Relaxed point defects in Ba2SmSbO6 (Fm-3m)

Each is one defect in a periodic cell, named by the atoms that it adds and removes. Nearby atoms may have rearranged, and its site needn't be the most stable one. Unless it was free, the lattice is the bulk crystal's, which may come from another functional.

One interstitial H atom (Ba4HO12Sb2Sm2, net moment 1 μB), relaxed in r2SCAN with the lattice free:
21
Lattice="-4.2142 0 4.3172 4.2705 0 4.3732 0.0001 8.7704 0" pbc="T T T"
H -1.791 0.02 2.049
O 0.143 4.405 2.045
O -0.81 0.02 2.074
O 2.093 0.02 3.825
O -2.201 4.405 4.212
Sm -4.133 0.02 4.266
O -4.162 2.384 4.333
Sb -4.174 4.405 4.344
O -4.162 6.426 4.333
Sm 0.054 4.405 4.37
Sb 0.109 0.02 4.503
O 0.11 2.134 4.537
O 2.335 4.405 4.531
O 0.11 6.676 4.537
O -1.962 0.02 5.013
O 0.703 0.02 6.418
Ba -2.034 2.237 6.546
Ba 2.164 2.463 6.53
Ba 2.164 6.347 6.53
Ba -2.034 6.573 6.546
O -0.019 4.405 6.71
